Relaxed structures: Fm-3m Li2O(111) on 4H SiC(0001)B

4 cells of Li2O(111) on 4 of SiC(0001)B, with [1-10] along [11-20]; the film is strained by −4.8% and −4.8% in the plane and +2.6% along its normal. The learned potential PET-MAD placed the film on the substrate, for up to three pairs of terminations. DFT then relaxed up to 6 Å on each side of the interface, with the rest of the substrate held and the rest of the film rigid, and the same atoms of each slab alone.

The interface (40 C, 56 Li, 28 O and 40 Si atoms), relaxed in r2SCAN+rVV10:
164
Lattice="6.1479 0 0 3.074 5.3243 0 0 0 56" pbc="T T F"
Si 1.573 0.908 6.587
Si 4.57 0.908 6.588
Si 3.072 3.503 6.586
C 9.22 5.322 6.835
C 3.072 0.026 6.87
C 1.562 2.645 6.876
C 4.585 2.647 6.872
Si 6.146 0 8.848
Si 4.617 2.666 8.755
Si 7.678 2.666 8.758
Si 6.146 5.317 8.755
C 3.073 1.774 9.407
C 6.147 1.779 9.389
C 4.613 4.434 9.389
C 7.68 4.435 9.389
Si 3.074 1.775 11.294
Si 6.148 1.775 11.294
Si 4.611 4.437 11.294
Si 7.685 4.437 11.294
C 0 0 11.924
C 3.074 0 11.924
C 1.537 2.662 11.924
C 4.611 2.662 11.924
Si 0 0 13.81
Si 3.074 0 13.81
Si 1.537 2.662 13.81
Si 4.611 2.662 13.81
C 1.537 0.887 14.433
C 4.611 0.887 14.433
C 3.074 3.549 14.433
C 6.148 3.549 14.433
Si 1.537 0.887 16.325
Si 4.611 0.887 16.325
Si 3.074 3.549 16.325
Si 6.148 3.549 16.325
C 0 0 16.956
C 3.074 0 16.956
C 1.537 2.662 16.956
C 4.611 2.662 16.956
Si 0 0 18.841
Si 3.074 0 18.841
Si 1.537 2.662 18.841
Si 4.611 2.662 18.841
C 3.074 1.775 19.465
C 6.148 1.775 19.465
C 4.611 4.437 19.465
C 7.685 4.437 19.465
Si 3.074 1.775 21.357
Si 6.148 1.775 21.357
Si 4.611 4.437 21.357
Si 7.685 4.437 21.357
C 0 0 21.987
C 3.074 0 21.987
C 1.537 2.662 21.987
C 4.611 2.662 21.987
Si 0 0 23.873
Si 3.074 0 23.873
Si 1.537 2.662 23.873
Si 4.611 2.662 23.873
C 1.537 0.887 24.496
C 4.611 0.887 24.496
C 3.074 3.549 24.496
C 6.148 3.549 24.496
Si 1.537 0.887 26.369
Si 4.611 0.897 26.393
Si 3.082 3.545 26.392
Si 6.139 3.545 26.393
C 0.004 0.002 26.98
C 3.07 0.003 26.98
C 1.537 2.657 26.98
C 4.611 2.662 27.131
Si 7.684 2.749 28.839
Si 6.223 5.281 28.839
Si 9.146 5.281 28.839
Si 4.611 2.662 29.111
C 7.684 4.437 29.475
C 2.981 1.722 29.58
C 6.24 1.721 29.579
C 4.611 4.544 29.579
Si 1.536 0.888 30.496
Li 7.683 4.438 31.665
Li 3.334 1.927 31.811
Li 5.885 1.927 31.811
Li 4.609 4.136 31.811
O 1.536 0.888 32.143
O 4.609 0.92 32.725
O 3.099 3.536 32.725
O 6.12 3.535 32.725
Li 7.683 2.709 33.226
Li 6.185 5.303 33.225
Li 9.181 5.303 33.226
Li 4.609 2.664 33.473
Li 4.609 0.87 34.678
Li 3.055 3.561 34.678
Li 6.163 3.561 34.678
Li 1.535 0.889 34.842
O 0.009 0.008 35.364
O 3.061 0.008 35.364
O 1.535 2.652 35.364
O 4.609 2.664 35.41
Li 3.095 1.79 36.068
Li 6.123 1.79 36.068
Li 4.609 4.412 36.068
Li 7.683 4.439 36.051
Li 3.072 0.002 37.402
Li 6.146 0.002 37.402
Li 4.609 2.664 37.402
Li 7.683 2.664 37.402
O 3.072 1.777 38.084
O 6.146 1.777 38.084
O 4.609 4.439 38.084
O 7.683 4.439 38.084
Li 1.535 0.889 38.767
Li 4.609 0.889 38.767
Li 3.072 3.552 38.767
Li 6.146 3.552 38.767
Li 3.072 1.777 40.106
Li 6.146 1.777 40.106
Li 4.609 4.439 40.106
Li 7.683 4.439 40.106
O 1.535 0.889 40.788
O 4.609 0.889 40.788
O 3.072 3.551 40.788
O 6.146 3.551 40.788
Li 3.072 0.002 41.471
Li 6.146 0.002 41.471
Li 4.609 2.664 41.471
Li 7.683 2.664 41.471
Li 1.535 0.889 42.809
Li 4.609 0.889 42.809
Li 3.072 3.551 42.809
Li 6.146 3.551 42.809
O 3.072 0.002 43.491
O 6.146 0.002 43.491
O 4.609 2.664 43.491
O 7.683 2.664 43.491
Li 3.072 1.777 44.174
Li 6.146 1.777 44.174
Li 4.609 4.439 44.174
Li 7.683 4.439 44.174
Li 3.073 0 45.493
Li 6.147 0 45.493
Li 4.61 2.662 45.493
Li 7.684 2.662 45.493
O 3.076 1.775 46.158
O 6.15 1.775 46.158
O 4.613 4.437 46.158
O 7.687 4.437 46.158
Li 1.536 0.887 46.843
Li 4.61 0.887 46.843
Li 3.073 3.549 46.843
Li 6.147 3.549 46.843
Li 3.075 1.775 48.171
Li 6.149 1.775 48.171
Li 4.612 4.437 48.171
Li 7.686 4.437 48.171
O 1.538 0.888 48.851
O 4.612 0.888 48.851
O 3.075 3.55 48.851
O 6.149 3.55 48.851
Li 1.537 2.661 49.518
Li 4.611 2.661 49.518
Li 3.074 5.324 49.518
Li 6.148 5.324 49.518

The strained slab of Fm-3m Li2O(111) alone (56 Li and 28 O atoms), relaxed in r2SCAN+rVV10:
84
Lattice="6.1479 0 0 3.074 5.3243 0 0 0 30.72" pbc="T T F"
Li 3.069 0.002 6.594
Li 6.143 0.002 6.594
Li 4.606 2.664 6.594
Li 7.68 2.664 6.594
O 3.069 1.777 7.26
O 6.143 1.777 7.26
O 4.606 4.439 7.26
O 7.68 4.439 7.26
Li 1.532 0.889 7.943
Li 4.606 0.889 7.943
Li 3.07 3.551 7.943
Li 6.143 3.552 7.944
Li 3.07 1.777 9.283
Li 6.144 1.777 9.283
Li 4.606 4.439 9.283
Li 7.681 4.439 9.283
O 1.533 0.89 9.963
O 4.607 0.89 9.963
O 3.07 3.552 9.963
O 6.144 3.552 9.963
Li 3.07 0.002 10.644
Li 6.144 0.002 10.644
Li 4.607 2.664 10.644
Li 7.681 2.664 10.644
Li 1.533 0.89 11.974
Li 4.607 0.89 11.974
Li 3.07 3.552 11.974
Li 6.144 3.552 11.974
O 3.07 0.003 12.656
O 6.143 0.003 12.656
O 4.606 2.665 12.656
O 7.68 2.665 12.656
Li 3.07 1.777 13.339
Li 6.144 1.777 13.339
Li 4.607 4.439 13.339
Li 7.681 4.439 13.339
Li 3.07 0.003 14.677
Li 6.144 0.003 14.677
Li 4.607 2.665 14.677
Li 7.681 2.665 14.677
O 3.07 1.777 15.36
O 6.143 1.777 15.36
O 4.606 4.439 15.36
O 7.68 4.439 15.36
Li 1.533 0.89 16.043
Li 4.607 0.89 16.043
Li 3.07 3.552 16.043
Li 6.144 3.552 16.043
Li 3.07 1.777 17.381
Li 6.144 1.777 17.381
Li 4.607 4.439 17.381
Li 7.681 4.439 17.381
O 1.532 0.89 18.063
O 4.606 0.89 18.063
O 3.07 3.552 18.063
O 6.143 3.552 18.063
Li 3.07 0.003 18.746
Li 6.144 0.003 18.746
Li 4.607 2.665 18.746
Li 7.681 2.665 18.746
Li 1.534 0.888 20.065
Li 4.608 0.888 20.065
Li 3.071 3.55 20.065
Li 6.145 3.55 20.065
O 3.074 0.001 20.73
O 6.148 0.001 20.73
O 4.611 2.663 20.73
O 7.685 2.663 20.73
Li 3.071 1.775 21.415
Li 6.145 1.775 21.415
Li 4.608 4.437 21.415
Li 7.682 4.437 21.415
Li 3.073 0.001 22.743
Li 6.147 0.001 22.743
Li 4.61 2.663 22.743
Li 7.684 2.663 22.743
O 3.073 1.776 23.422
O 6.147 1.776 23.422
O 4.61 4.438 23.422
O 7.684 4.438 23.422
Li 1.535 0.887 24.09
Li 4.609 0.887 24.09
Li 3.072 3.549 24.09
Li 6.146 3.549 24.09

The interface (40 C, 56 Li, 28 O and 40 Si atoms), relaxed in r2SCAN+rVV10:
164
Lattice="6.1479 0 0 3.074 5.3243 0 0 0 56" pbc="T T F"
Si 4.613 2.718 6.606
Si 3.12 5.3 6.607
Si 6.101 5.298 6.609
C 4.61 0.888 6.83
C 1.537 0.869 6.859
C 3.093 3.561 6.86
C 6.135 3.558 6.858
Si 1.537 0.919 8.722
Si 3.049 3.534 8.721
Si 6.177 3.534 8.72
Si 4.612 0.889 8.833
C 1.538 2.662 9.388
C 4.612 2.668 9.369
C 3.079 5.322 9.368
C 6.144 5.322 9.368
Si 0 0 11.269
Si 3.074 0 11.269
Si 1.537 2.662 11.269
Si 4.611 2.662 11.269
C 3.074 1.775 11.892
C 6.148 1.775 11.892
C 4.611 4.437 11.892
C 7.685 4.437 11.892
Si 3.074 1.775 13.784
Si 6.148 1.775 13.784
Si 4.611 4.437 13.784
Si 7.685 4.437 13.784
C 0 0 14.415
C 3.074 0 14.415
C 1.537 2.662 14.415
C 4.611 2.662 14.415
Si 0 0 16.3
Si 3.074 0 16.3
Si 1.537 2.662 16.3
Si 4.611 2.662 16.3
C 1.537 0.887 16.923
C 4.611 0.887 16.923
C 3.074 3.549 16.923
C 6.148 3.549 16.923
Si 1.537 0.887 18.815
Si 4.611 0.887 18.815
Si 3.074 3.549 18.815
Si 6.148 3.549 18.815
C 0 0 19.446
C 3.074 0 19.446
C 1.537 2.662 19.446
C 4.611 2.662 19.446
Si 0 0 21.332
Si 3.074 0 21.332
Si 1.537 2.662 21.332
Si 4.611 2.662 21.332
C 3.074 1.775 21.955
C 6.148 1.775 21.955
C 4.611 4.437 21.955
C 7.685 4.437 21.955
Si 3.074 1.775 23.847
Si 6.148 1.775 23.847
Si 4.611 4.437 23.847
Si 7.685 4.437 23.847
C 0 0 24.477
C 3.074 0 24.477
C 1.537 2.662 24.477
C 4.611 2.662 24.477
Si 6.147 0 26.335
Si 4.617 2.666 26.373
Si 7.677 2.666 26.373
Si 6.148 5.316 26.373
C 1.536 0.887 26.946
C 4.611 0.887 26.947
C 3.074 3.55 26.946
C 6.147 3.55 27.1
Si 1.458 0.842 28.81
Si 4.689 0.842 28.811
Si 3.073 3.64 28.81
Si 6.147 3.55 29.083
C 6.147 0 29.459
C 3.073 0.107 29.555
C 1.629 2.609 29.554
C 4.517 2.609 29.555
Si 3.073 1.775 30.469
Li 6.145 0.001 31.647
Li 4.87 2.814 31.79
Li 7.422 2.813 31.79
Li 6.145 5.023 31.79
O 3.072 1.775 32.116
O 6.145 1.806 32.704
O 4.635 4.423 32.705
O 7.656 4.422 32.704
Li 1.496 0.866 33.207
Li 4.647 0.866 33.207
Li 3.071 3.595 33.208
Li 6.145 3.55 33.453
Li 6.145 1.756 34.66
Li 4.591 4.448 34.661
Li 7.699 4.448 34.66
Li 3.071 1.776 34.83
O 1.545 0.895 35.348
O 4.597 0.895 35.348
O 3.071 3.538 35.348
O 6.145 3.551 35.393
Li 6.145 0.001 36.036
Li 4.631 2.677 36.054
Li 7.658 2.677 36.054
Li 6.145 5.298 36.054
Li 1.534 0.888 37.391
Li 4.608 0.888 37.391
Li 3.071 3.551 37.391
Li 6.145 3.551 37.391
O 3.071 0.001 38.073
O 6.145 0.001 38.073
O 4.608 2.663 38.073
O 7.682 2.663 38.073
Li 3.071 1.776 38.756
Li 6.145 1.776 38.756
Li 4.608 4.438 38.756
Li 7.682 4.438 38.756
Li 3.071 0.001 40.094
Li 6.145 0.001 40.094
Li 4.608 2.663 40.094
Li 7.682 2.663 40.094
O 3.071 1.776 40.776
O 6.145 1.776 40.776
O 4.608 4.438 40.776
O 7.682 4.438 40.776
Li 1.534 0.889 41.459
Li 4.608 0.889 41.459
Li 3.071 3.551 41.459
Li 6.145 3.551 41.459
Li 3.071 1.776 42.797
Li 6.145 1.776 42.797
Li 4.608 4.438 42.797
Li 7.682 4.438 42.797
O 1.534 0.888 43.48
O 4.608 0.888 43.48
O 3.071 3.551 43.48
O 6.145 3.551 43.48
Li 3.071 0.001 44.163
Li 6.145 0.001 44.163
Li 4.608 2.663 44.163
Li 7.682 2.663 44.163
Li 1.535 0.887 45.481
Li 4.609 0.887 45.481
Li 3.072 3.549 45.481
Li 6.146 3.549 45.481
O 0.001 -0.001 46.147
O 3.075 -0.001 46.147
O 1.538 2.662 46.147
O 4.612 2.662 46.147
Li 3.072 1.774 46.832
Li 6.146 1.774 46.832
Li 4.609 4.436 46.832
Li 7.683 4.436 46.832
Li 1.537 2.661 48.159
Li 4.611 2.661 48.159
Li 3.074 5.323 48.159
Li 6.148 5.323 48.159
O 3.074 1.774 48.839
O 6.148 1.774 48.839
O 4.611 4.437 48.839
O 7.685 4.437 48.839
Li 1.536 0.886 49.506
Li 4.61 0.886 49.506
Li 3.073 3.548 49.506
Li 6.147 3.548 49.506

The interface (40 C, 56 Li, 28 O and 40 Si atoms), relaxed in r2SCAN+rVV10:
164
Lattice="6.1479 0 0 3.074 5.3243 0 0 0 57.6" pbc="T T F"
C 7.685 4.431 6.667
Si 4.61 0.685 7.779
Si 2.901 3.646 7.778
Si 6.318 3.648 7.781
C 4.608 2.66 8.136
Si 1.534 0.886 8.355
C 0.013 0.008 8.617
C 3.054 0.009 8.617
C 1.534 2.643 8.618
Si 4.61 2.663 10.304
Si 7.682 2.668 10.491
Si 6.152 5.321 10.491
Si 9.212 5.32 10.491
C 3.091 1.785 11.042
C 6.128 1.784 11.041
C 4.608 4.417 11.042
C 7.682 4.436 11.079
Si 3.074 1.775 12.953
Si 6.148 1.775 12.953
Si 4.611 4.437 12.953
Si 7.685 4.437 12.953
C 0 0 13.584
C 3.074 0 13.584
C 1.537 2.662 13.584
C 4.611 2.662 13.584
Si 0 0 15.47
Si 3.074 0 15.47
Si 1.537 2.662 15.47
Si 4.611 2.662 15.47
C 1.537 0.887 16.093
C 4.611 0.887 16.093
C 3.074 3.549 16.093
C 6.148 3.549 16.093
Si 1.537 0.887 17.985
Si 4.611 0.887 17.985
Si 3.074 3.549 17.985
Si 6.148 3.549 17.985
C 0 0 18.616
C 3.074 0 18.616
C 1.537 2.662 18.616
C 4.611 2.662 18.616
Si 0 0 20.501
Si 3.074 0 20.501
Si 1.537 2.662 20.501
Si 4.611 2.662 20.501
C 3.074 1.775 21.124
C 6.148 1.775 21.124
C 4.611 4.437 21.124
C 7.685 4.437 21.124
Si 3.074 1.775 23.016
Si 6.148 1.775 23.016
Si 4.611 4.437 23.016
Si 7.685 4.437 23.016
C 0 0 23.647
C 3.074 0 23.647
C 1.537 2.662 23.647
C 4.611 2.662 23.647
Si 0 0 25.532
Si 3.074 0 25.532
Si 1.537 2.662 25.532
Si 4.611 2.662 25.532
C 4.611 0.885 26.144
C 3.072 3.551 26.144
C 6.151 3.551 26.144
C 1.537 0.887 26.154
Si 4.61 0.899 28.043
Si 3.084 3.543 28.043
Si 6.136 3.543 28.043
Si 1.536 0.887 28.051
C 4.61 2.662 28.64
C 7.684 2.681 28.668
C 6.164 5.314 28.669
C 9.204 5.314 28.669
Si 0.197 0.114 30.558
Si 2.876 0.115 30.557
Si 1.537 2.433 30.556
Si 4.611 2.662 30.561
C 3.109 1.795 31.143
C 6.112 1.796 31.14
C 4.611 4.396 31.14
Li 3.079 1.777 33.373
Li 6.138 1.777 33.373
Li 4.609 4.426 33.373
Li 7.682 4.435 33.494
O 7.683 2.669 34.241
O 6.153 5.318 34.241
O 9.213 5.318 34.24
O 4.609 2.66 34.258
Li 1.535 0.886 34.852
Li 4.609 0.901 34.88
Li 3.085 3.54 34.881
Li 6.133 3.54 34.881
Li 1.535 2.659 36.229
Li 4.609 2.66 36.245
Li 3.073 5.323 36.229
Li 6.144 5.323 36.229
O 1.535 0.885 36.934
O 4.609 0.885 36.938
O 3.072 3.547 36.938
O 6.146 3.547 36.938
Li 3.069 1.771 37.607
Li 6.148 1.771 37.607
Li 4.608 4.438 37.607
Li 7.682 4.435 37.606
Li 1.535 0.885 38.954
Li 4.608 0.885 38.954
Li 3.071 3.547 38.954
Li 6.145 3.547 38.954
O 3.071 1.773 39.637
O 6.145 1.773 39.637
O 4.608 4.435 39.637
O 7.682 4.435 39.637
Li 4.609 2.66 40.32
Li 7.683 2.66 40.32
Li 6.146 5.322 40.32
Li 9.22 5.322 40.32
Li 3.071 1.773 41.658
Li 6.145 1.773 41.658
Li 4.608 4.435 41.658
Li 7.682 4.435 41.658
O 4.608 2.66 42.34
O 7.682 2.66 42.34
O 6.145 5.322 42.34
O 9.219 5.322 42.34
Li 1.535 0.885 43.023
Li 4.609 0.885 43.023
Li 3.072 3.547 43.023
Li 6.146 3.547 43.023
Li 4.608 2.66 44.361
Li 7.682 2.66 44.361
Li 6.145 5.322 44.361
Li 9.219 5.322 44.361
O 1.534 0.885 45.044
O 4.608 0.885 45.044
O 3.071 3.547 45.044
O 6.145 3.547 45.044
Li 3.072 1.773 45.727
Li 6.146 1.773 45.727
Li 4.609 4.435 45.727
Li 7.683 4.435 45.727
Li 1.535 0.887 47.045
Li 4.609 0.887 47.045
Li 3.072 3.549 47.045
Li 6.146 3.549 47.045
O 3.075 1.774 47.711
O 6.149 1.774 47.711
O 4.612 4.436 47.711
O 7.686 4.436 47.711
Li 3.073 0 48.395
Li 6.147 0 48.395
Li 4.61 2.662 48.395
Li 7.684 2.662 48.395
Li 3.074 1.775 49.723
Li 6.148 1.775 49.723
Li 4.611 4.437 49.723
Li 7.685 4.437 49.723
O 1.538 2.661 50.403
O 4.612 2.661 50.403
O 3.074 5.324 50.403
O 6.149 5.324 50.403
Li 1.537 0.888 51.07
Li 4.611 0.888 51.07
Li 3.074 3.55 51.07
Li 6.148 3.55 51.07
